Relaxed surfaces of KYC8O8 (P4/mcc)

Miller indices refer to the conventional cell with roughly a = 6.2 Å, c = 11.6 Å. A slab's termination, or an adsorbate's site, needn't be the most stable one. Unless it was free, the lattice is the bulk crystal's, which may come from another functional.

A (100) slab (32 C, 4 K, 32 O and 4 Y atoms), relaxed in r2SCAN with the first 32 atoms held:
72
Lattice="6.1874 0 0 0 11.6163 0 0 0 27.0859" pbc="T T F"
C 3.501 0.733 11.183
C 2.686 5.075 11.183
C 2.686 6.541 11.183
C 3.501 10.883 11.183
K 0 2.904 11.789
K 0 8.712 11.789
C 2.686 0.733 12.396
C 3.501 5.075 12.396
C 3.501 6.541 12.396
C 2.686 10.883 12.396
O 2.178 1.62 13.118
O 4.009 4.188 13.118
O 4.009 7.428 13.118
O 2.178 9.996 13.118
O 4.858 1.62 13.967
O 1.329 4.188 13.967
O 1.329 7.428 13.967
O 4.858 9.996 13.967
C 5.581 0.733 14.475
C 0.606 5.075 14.475
C 0.606 6.541 14.475
C 5.581 10.883 14.475
Y 3.094 2.904 14.883
Y 3.094 8.712 14.883
C 0.606 0.733 15.291
C 5.581 5.075 15.291
C 5.581 6.541 15.291
C 0.606 10.883 15.291
O 1.329 1.62 15.799
O 4.858 4.188 15.799
O 4.858 7.428 15.799
O 1.329 9.996 15.799
O 4.41 1.577 7.571
O 1.777 4.232 7.571
O 1.777 7.385 7.571
O 4.41 10.04 7.571
C 5.293 0.739 7.876
C 0.895 5.069 7.876
C 0.895 6.547 7.876
C 5.293 10.878 7.876
C 0.446 0.736 8.451
C 5.742 5.072 8.451
C 5.742 6.544 8.451
C 0.446 10.88 8.451
Y 3.094 2.904 8.802
Y 3.094 8.712 8.802
O 1.277 1.581 8.879
O 4.91 4.227 8.879
O 4.91 7.389 8.879
O 1.277 10.035 8.879
O 4.005 1.634 10.453
O 2.183 4.174 10.453
O 2.183 7.442 10.453
O 4.005 9.982 10.453
O 4.011 1.604 16.56
O 2.176 4.205 16.56
O 2.176 7.412 16.56
O 4.011 10.013 16.56
C 3.523 0.718 17.331
C 2.665 5.09 17.331
C 2.665 6.526 17.331
C 3.523 10.898 17.331
K 0 2.904 17.976
K 0 8.712 17.976
C 2.597 0.759 18.484
C 3.59 5.049 18.484
C 3.59 6.567 18.484
C 2.597 10.857 18.484
O 1.968 1.621 19.069
O 4.219 4.188 19.069
O 4.219 7.429 19.069
O 1.968 9.996 19.069

A (112) slab (48 C, 6 K, 48 O and 6 Y atoms), relaxed in r2SCAN:
108
Lattice="8.7504 0 0 0 14.5433 0 0 0 27.0346" pbc="T T F"
O 6.631 0.423 7.755
O 6.495 7.695 7.755
C 6.646 0.587 8.948
C 6.48 7.859 8.948
O 3.719 6.632 9.015
O 0.656 13.903 9.015
O 0.562 6.295 9.346
O 3.813 13.567 9.346
C 1.55 0.096 9.409
C 2.826 7.368 9.409
O 6.89 3.002 9.747
C 1.378 7.193 9.664
O 6.235 10.274 9.747
C 2.997 14.465 9.664
C 6.731 1.754 9.891
C 6.395 9.026 9.891
C 1.664 1.452 9.997
K 4.431 4.275 9.976
C 2.711 8.724 9.997
K 8.694 11.547 9.976
O 0.897 2.444 10.125
O 3.478 9.715 10.125
C 6.649 7.009 10.172
C 6.476 14.28 10.172
Y 8.595 4.396 10.255
Y 4.53 11.668 10.255
C 3.028 1.178 10.42
O 6.782 5.766 10.386
C 1.347 8.45 10.42
O 6.343 13.037 10.386
C 6.497 0.895 11.028
C 6.629 8.166 11.028
O 3.838 1.782 11.177
O 0.537 9.054 11.177
O 1.877 4.948 11.288
O 2.499 12.219 11.288
O 6.342 1.075 12.283
O 6.783 8.346 12.283
O 8.166 4.115 12.441
O 4.959 11.386 12.441
C 2.049 5.161 12.51
C 2.326 12.433 12.51
O 4.963 3.886 12.76
O 8.162 11.158 12.76
C 7.281 4.783 13.038
C 5.845 12.054 13.038
O 2.516 0.303 13.206
C 5.838 4.668 13.179
O 1.86 7.574 13.206
C 7.288 11.94 13.179
C 2.029 6.346 13.373
C 2.346 13.618 13.373
K 0.045 1.694 13.517
Y 4.451 1.694 13.517
K 4.33 8.966 13.517
Y 8.675 8.966 13.517
C 2.346 4.313 13.661
C 2.029 11.585 13.661
O 2.516 3.085 13.828
O 1.86 10.357 13.828
C 7.288 5.992 13.856
C 5.838 13.263 13.856
C 5.845 5.877 13.997
C 7.281 13.148 13.997
O 8.162 6.773 14.275
O 4.963 14.045 14.275
C 2.326 5.498 14.524
C 2.049 12.77 14.524
O 4.959 6.545 14.594
O 8.166 13.816 14.594
O 6.342 2.313 14.751
O 6.783 9.585 14.751
O 2.499 5.712 15.746
O 1.877 12.984 15.746
O 3.838 1.606 15.857
O 0.537 8.878 15.857
C 6.497 2.493 16.007
C 6.629 9.765 16.007
C 3.028 2.209 16.615
O 6.343 4.894 16.648
C 1.347 9.481 16.615
O 6.782 12.165 16.648
Y 4.53 6.263 16.779
Y 8.595 13.535 16.779
O 0.897 0.944 16.909
C 6.476 3.651 16.863
O 3.478 8.216 16.909
C 6.649 10.923 16.863
C 1.664 1.936 17.037
C 2.711 9.207 17.037
C 6.731 1.634 17.144
K 8.694 6.384 17.058
C 6.395 8.906 17.144
K 4.431 13.656 17.058
O 6.89 0.386 17.287
O 6.235 7.657 17.287
C 2.997 3.466 17.371
C 1.378 10.738 17.371
C 1.55 3.292 17.625
C 2.826 10.564 17.625
O 3.813 4.364 17.689
O 0.562 11.636 17.689
O 0.656 4.028 18.02
O 3.719 11.3 18.02
C 6.646 2.801 18.086
C 6.48 10.072 18.086
O 6.631 2.965 19.28
O 6.495 10.236 19.28

A (201) slab (64 C, 8 K, 64 O and 8 Y atoms), relaxed in r2SCAN with the first 77 atoms held:
144
Lattice="6.1874 0 0 0 24.0425 0 0 0 30.5211" pbc="T T F"
O 1.329 5.025 12.003
C 2.686 16.11 12.074
C 0.606 4.037 12.266
O 4.009 19.634 12.264
O 1.329 22.984 12.278
C 5.581 2.411 12.676
O 4.858 7.506 12.664
O 2.178 10.856 12.677
O 4.858 1.423 12.939
C 3.501 14.381 12.868
C 5.581 3.827 13.053
O 4.009 22.766 13.098
Y 3.094 6.03 13.218
C 3.501 15.798 13.245
K 0 18.052 13.218
C 3.501 20.305 13.191
O 4.009 13.338 13.338
C 5.581 8.233 13.383
O 4.858 10.638 13.498
C 3.501 21.722 13.568
O 2.178 1.204 13.759
O 4.858 4.554 13.773
C 5.581 9.65 13.76
C 0.606 8.023 14.171
O 1.329 13.119 14.159
O 4.009 16.469 14.172
O 1.329 7.035 14.433
C 2.686 19.993 14.363
C 0.606 9.44 14.548
O 2.178 4.336 14.593
C 2.686 1.875 14.686
Y 3.094 11.643 14.713
C 2.686 21.41 14.74
K 0 23.664 14.713
O 2.178 18.95 14.833
C 0.606 13.846 14.878
O 1.329 16.25 14.993
C 2.686 3.292 15.063
O 4.009 6.817 15.254
O 1.329 10.167 15.267
C 0.606 15.262 15.255
C 5.581 13.636 15.666
O 4.858 18.732 15.653
O 2.178 22.081 15.667
C 3.501 1.563 15.858
O 4.858 12.648 15.928
C 5.581 15.053 16.043
O 4.009 9.948 16.088
C 3.501 2.98 16.235
K 0 5.234 16.208
C 3.501 7.488 16.181
Y 3.094 17.255 16.208
O 4.009 0.52 16.328
C 5.581 19.458 16.373
O 4.858 21.863 16.487
C 3.501 8.905 16.558
O 2.178 12.429 16.749
C 5.581 20.875 16.75
O 4.858 15.779 16.762
O 1.329 0.302 17.148
O 4.009 3.651 17.162
C 0.606 19.248 17.16
C 2.686 7.176 17.352
O 1.329 18.26 17.423
C 0.606 20.665 17.538
O 2.178 15.561 17.583
C 2.686 8.593 17.73
K 0 10.847 17.703
C 2.686 13.101 17.675
Y 3.094 22.868 17.703
O 2.178 6.133 17.823
C 0.606 1.028 17.867
O 1.329 3.433 17.982
C 2.686 14.517 18.053
C 0.606 2.445 18.245
O 4.009 18.042 18.243
O 1.329 21.392 18.257
O 1.785 2.63 8.113
K 5.892 1.245 8.759
C 2.445 3.365 8.847
O 1.851 5.819 8.825
C 2.472 4.835 9.185
O 4.939 20.584 9.339
O 4.204 8.31 9.468
C 3.412 3.128 9.917
C 5.555 21.176 10.181
C 3.44 4.519 10.275
K 6.162 6.818 10.264
C 3.595 9.006 10.259
O 4.266 11.445 10.286
O 3.918 2.053 10.39
O 4.769 23.542 10.496
C 3.618 10.476 10.635
C 5.575 22.571 10.697
O 2.032 13.967 10.901
O 1.289 1.832 11.18
O 3.967 5.184 11.221
C 0.494 20.882 11.191
C 2.671 8.773 11.392
C 0.552 22.327 11.498
C 2.678 10.17 11.734
K 0.03 12.45 11.666
C 2.634 14.643 11.713
O 2.107 17.098 11.672
O 1.01 19.898 11.665
Y 3.148 0.397 11.795
C 0.598 2.6 11.882
O 2.175 7.734 11.93
C 5.528 0.843 18.645
O 2.191 9.274 18.67
C 3.53 12.777 18.812
K 6.17 16.613 18.883
O 4.711 23.988 18.892
C 5.55 2.257 19.011
Y 3.137 4.451 19.005
C 3.609 14.184 19.144
O 3.892 21.231 19.057
O 4.817 5.888 19.316
O 4.022 11.715 19.276
C 3.712 18.722 19.275
C 3.664 20.162 19.631
O 4.741 2.962 19.666
C 5.7 6.51 19.961
O 4.291 14.832 20.01
O 5.001 8.868 20.291
C 5.787 7.898 20.398
O 1.657 5.279 20.509
C 0.861 6.246 20.479
Y 3.09 10.095 20.616
C 3.337 18.399 20.627
O 1.186 11.22 20.813
C 0.969 7.653 20.9
C 3.251 19.813 21.036
O 3.142 17.301 21.268
O 1.901 8.321 21.395
C 0.486 12.04 21.493
O 1.57 14.257 21.861
Y 3.365 15.307 21.925
C 0.659 13.346 21.959
O 2.97 20.415 22.047
O 4.255 11.243 22.095
C 5.235 12.05 22.093
C 5.475 13.367 22.55
O 4.824 14.314 23.146

A (102) slab (48 C, 6 K, 48 O and 6 Y atoms), relaxed in r2SCAN with the first 48 atoms held:
108
Lattice="6.1874 0 0 0 16.9728 0 0 0 30.0458" pbc="T T F"
O 4.858 5.253 12.015
O 1.329 13.74 12.015
C 2.686 8.01 12.655
C 3.501 16.496 12.655
C 5.581 5.49 13.009
C 0.606 13.977 13.009
O 1.329 3.918 13.268
O 4.858 12.405 13.268
C 0.606 4.896 13.567
C 5.581 13.382 13.567
K 0 1.451 13.823
O 4.009 3.299 13.849
O 2.178 8.09 13.796
K 0 9.938 13.823
O 2.178 11.786 13.849
O 4.009 16.577 13.796
C 5.581 6.494 14.078
C 0.606 14.98 14.078
O 4.858 7.471 14.377
O 1.329 15.958 14.377
C 0.606 5.899 14.636
C 5.581 14.386 14.636
C 3.501 3.379 14.991
C 2.686 11.866 14.991
O 1.329 6.136 15.631
O 4.858 14.622 15.631
O 2.178 1.361 15.668
O 4.009 9.847 15.668
C 2.686 2.495 15.821
C 3.501 10.982 15.821
Y 3.094 7.682 15.94
Y 3.094 16.169 15.94
C 3.501 4.383 16.06
C 2.686 12.869 16.06
O 4.858 0.742 16.249
O 4.009 5.517 16.212
O 1.329 9.228 16.249
O 2.178 14.003 16.212
C 2.686 3.499 16.89
C 3.501 11.985 16.89
C 5.581 0.979 17.244
C 0.606 9.465 17.244
O 4.858 7.893 17.503
O 1.329 16.38 17.503
C 0.606 0.384 17.802
C 5.581 8.871 17.802
O 2.178 3.579 18.031
O 4.009 12.065 18.031
O 1.58 1.297 7.732
O 4.608 9.784 7.732
C 0.798 1.574 8.604
C 5.389 10.061 8.604
O 4.987 0.016 8.994
O 1.2 8.502 8.994
C 5.656 1.025 9.144
C 0.531 9.511 9.144
K 0.369 6.059 9.305
K 5.819 14.545 9.305
C 0.691 2.635 9.648
C 5.497 11.121 9.648
O 4.501 7.576 9.942
O 1.686 16.062 9.942
C 5.591 2.183 10.05
O 1.489 3.561 10.041
C 0.596 10.669 10.05
O 4.698 12.048 10.041
O 4.714 2.562 10.906
C 3.748 7.804 10.871
O 1.474 11.049 10.906
C 2.44 16.29 10.871
O 2.233 5.867 11.432
O 3.954 14.354 11.432
C 2.754 6.998 11.621
C 3.434 15.485 11.621
Y 3.007 3.678 11.66
Y 3.181 12.165 11.66
C 2.638 0.394 11.884
C 3.549 8.881 11.884
O 2.178 1.55 12.082
O 4.01 10.036 12.082
K 0.023 5.545 17.855
K 6.165 14.032 17.855
O 2.209 7.201 18.209
O 3.979 15.687 18.209
C 5.61 1.994 18.3
C 0.577 10.481 18.3
O 4.925 3.021 18.627
O 1.262 11.507 18.627
C 0.597 1.393 18.869
C 5.59 9.879 18.869
C 2.445 7.227 19.454
C 3.743 15.713 19.454
O 1.308 1.673 19.869
Y 3.116 2.931 19.904
O 4.879 10.159 19.869
Y 3.071 11.417 19.904
O 4.017 1.012 20.477
O 3.052 5.006 20.494
C 2.809 6.253 20.476
C 2.419 8.264 20.481
O 2.17 9.499 20.477
O 3.136 13.492 20.494
C 3.378 14.74 20.476
C 3.769 16.75 20.481
C 2.805 7.291 21.547
C 3.382 15.777 21.547
O 3.031 7.327 22.731
O 3.156 15.813 22.731
